Relaxed structures: La2ZnPtO6

One point defect at a time was put into La2ZnPtO6: O vacancy; La vacancy. The perfect cell has 30 atoms. Its lattice was held, and the atoms relaxed.

La2ZnPtO6 (R-3), relaxed in r2SCAN:
{"group": "R-3", "cell": {"a": 5.708, "c": 13.306}, "sites": [["La", "6c", 0, 0, 0.2507], ["O", "18f", 0.0047, 0.5843, 0.2497], ["Pt", "3b", 0, 0, 0.5], ["Zn", "3a", 0, 0, 0]]}

A neutral O vacancy in La2ZnPtO6 (R-3), 30-atom cell, relaxed in r2SCAN:
29
Lattice="-2.8542 -4.9437 0 2.8542 -4.9437 0 0 0 13.3061" pbc="T T T"
Zn 2.83 -4.943 0.008
O 1.091 -5.407 0.996
O -1.626 -6.191 1.065
La -0.023 -3.271 1.106
O 0.446 -8.283 1.176
Pt 0.011 -6.579 2.198
O -0.415 -4.916 3.231
O -1.138 -1.978 3.217
O -1.151 -7.733 3.435
La -2.813 -4.878 3.431
Zn -0.042 -3.289 4.425
O -1.703 -3.715 5.363
La -0.07 -6.69 5.508
O 1.128 -4.662 5.672
O 0.374 -1.778 5.766
Pt 2.707 -5.112 6.859
La 0.001 -3.37 7.643
O -0.461 -8.226 7.747
O -1.234 -5.385 7.856
Zn -0.028 -6.595 8.914
O -1.432 -2.803 9.708
O 0.596 -4.892 9.915
La -2.743 -4.872 9.988
O -1.528 -6.948 10.166
Pt 0.044 -3.26 11.04
O -1.262 -4.465 12.046
O -0.495 -1.684 12.17
La -0.039 -6.537 12.253
O 1.577 -3.674 12.275

A neutral O vacancy in La2ZnPtO6 (R-3), 30-atom cell, relaxed in PBEsol:
29
Lattice="-2.8477 -4.9324 0 2.8477 -4.9324 0 0 0 13.1451" pbc="T T T"
Zn 2.821 -4.938 0.008
O -1.625 -6.197 1.048
O 1.071 -5.39 0.972
La -0.029 -3.268 1.085
O 0.454 -8.284 1.184
Pt 0.01 -6.57 2.173
O -0.427 -4.905 3.187
O -1.124 -1.961 3.175
O -1.135 -7.724 3.408
La -2.804 -4.863 3.39
Zn -0.042 -3.277 4.369
O -1.701 -3.703 5.307
La -0.072 -6.671 5.444
O 1.12 -4.659 5.594
O 0.385 -1.771 5.708
Pt 2.698 -5.09 6.773
O -0.474 -8.196 7.639
La 0.001 -3.359 7.551
O -1.245 -5.352 7.774
Zn -0.012 -6.572 8.797
O -1.428 -2.816 9.576
O 0.612 -4.884 9.796
La -2.727 -4.859 9.86
O -1.526 -6.92 10.045
Pt 0.046 -3.256 10.904
O -1.252 -4.465 11.898
O -0.509 -1.69 12.028
La -0.046 -6.521 12.104
O 1.578 -3.65 12.139

A neutral O vacancy in La2ZnPtO6 (R-3), 30-atom cell, relaxed in r2SCAN+rVV10:
29
Lattice="-2.846 -4.9294 0 2.846 -4.9294 0 0 0 13.2398" pbc="T T T"
Zn 2.83 -4.93 0.008
O 1.104 -5.394 1.004
O -1.62 -6.17 1.06
La -0.017 -3.266 1.104
O 0.445 -8.26 1.165
Pt 0.01 -6.566 2.189
O -0.416 -4.909 3.225
O -1.14 -1.989 3.212
O -1.159 -7.718 3.408
La -2.813 -4.874 3.411
Zn -0.044 -3.288 4.408
O -1.699 -3.711 5.356
La -0.072 -6.665 5.479
O 1.123 -4.638 5.632
O 0.366 -1.765 5.723
Pt 2.692 -5.094 6.823
La -0.008 -3.347 7.608
O -0.462 -8.198 7.709
O -1.233 -5.368 7.811
Zn -0.021 -6.568 8.857
O -1.435 -2.784 9.67
La -2.74 -4.855 9.941
O 0.586 -4.881 9.867
O -1.522 -6.929 10.104
Pt 0.047 -3.25 10.985
O -1.251 -4.448 11.997
O -0.482 -1.671 12.108
La -0.029 -6.52 12.184
O 1.583 -3.671 12.206

A neutral La vacancy in La2ZnPtO6 (R-3), 30-atom cell, spin-polarized, relaxed in r2SCAN:
29
Lattice="-2.8542 -4.9437 0 2.8542 -4.9437 0 0 0 13.3061" pbc="T T T"
Zn 0 0 0.192
O 0.468 -8.075 0.976
O -1.519 -6.255 0.976
O 1.051 -5.445 0.976
La 0 -3.296 1.202
Pt 0 -6.592 2.222
O -1.219 -7.682 3.273
O 1.554 -7.102 3.273
O -0.335 -4.991 3.273
Zn 0 -3.296 4.427
La 0 -6.592 5.416
O 1.143 -4.489 5.682
O -1.605 -3.689 5.682
O 0.462 -1.709 5.682
Pt 0 0 6.623
La 0 -3.296 7.75
O -0.437 -8.298 7.771
O 1.696 -6.117 7.771
O -1.259 -5.36 7.771
Zn 0 -6.592 8.837
O 0.441 -4.917 9.985
O -1.625 -2.867 9.985
O 1.183 -2.103 9.985
La 0 0 10.027
Pt 0 -3.296 11.101
La 0 -6.592 12.197
O -1.208 -4.479 12.182
O 1.629 -3.75 12.182
O -0.421 -1.658 12.182

A neutral La vacancy in La2ZnPtO6 (R-3), 30-atom cell, spin-polarized, relaxed in PBEsol:
29
Lattice="-2.8477 -4.9324 0 2.8477 -4.9324 0 0 0 13.1451" pbc="T T T"
Zn 0 0 0.205
O 0.487 -8.054 0.943
O -1.523 -6.259 0.943
O 1.036 -5.416 0.943
La 0 -3.288 1.207
Pt 0 -6.576 2.177
O -1.204 -7.686 3.236
O 1.563 -7.064 3.236
O -0.359 -4.979 3.236
Zn 0 -3.288 4.372
La 0 -6.576 5.301
O 1.131 -4.493 5.628
O -1.608 -3.665 5.628
O 0.478 -1.707 5.628
Pt 0 0 6.555
O -0.455 -8.293 7.702
O 1.714 -6.113 7.702
O -1.259 -5.324 7.702
La 0 -3.288 7.656
Zn 0 -6.576 8.715
O 0.451 -4.907 9.866
O -1.627 -2.87 9.866
O 1.176 -2.088 9.866
La 0 0 9.908
Pt 0 -3.288 10.966
La 0 -6.576 12.035
O -1.202 -4.483 12.027
O 1.635 -3.732 12.027
O -0.433 -1.65 12.027

A neutral La vacancy in La2ZnPtO6 (R-3), 30-atom cell, spin-polarized, relaxed in r2SCAN+rVV10:
29
Lattice="-2.846 -4.9294 0 2.846 -4.9294 0 0 0 13.2398" pbc="T T T"
Zn 0 0 0.2
O 0.465 -8.053 0.975
O -1.515 -6.235 0.975
O 1.05 -5.43 0.975
La 0 -3.286 1.187
Pt 0 -6.573 2.218
O -1.206 -7.678 3.261
O 1.56 -7.065 3.261
O -0.354 -4.975 3.261
Zn 0 -3.286 4.396
La 0 -6.573 5.404
O 1.14 -4.469 5.647
O -1.594 -3.683 5.647
O 0.454 -1.707 5.647
Pt 0 0 6.58
O -0.43 -8.268 7.725
O 1.683 -6.097 7.725
O -1.254 -5.353 7.725
La 0 -3.286 7.715
Zn 0 -6.573 8.793
O 0.435 -4.906 9.933
O -1.62 -2.853 9.933
O 1.185 -2.1 9.933
La 0 0 9.979
Pt 0 -3.286 11.047
La 0 -6.573 12.131
O -1.211 -4.464 12.126
O 1.626 -3.746 12.126
O -0.415 -1.648 12.126
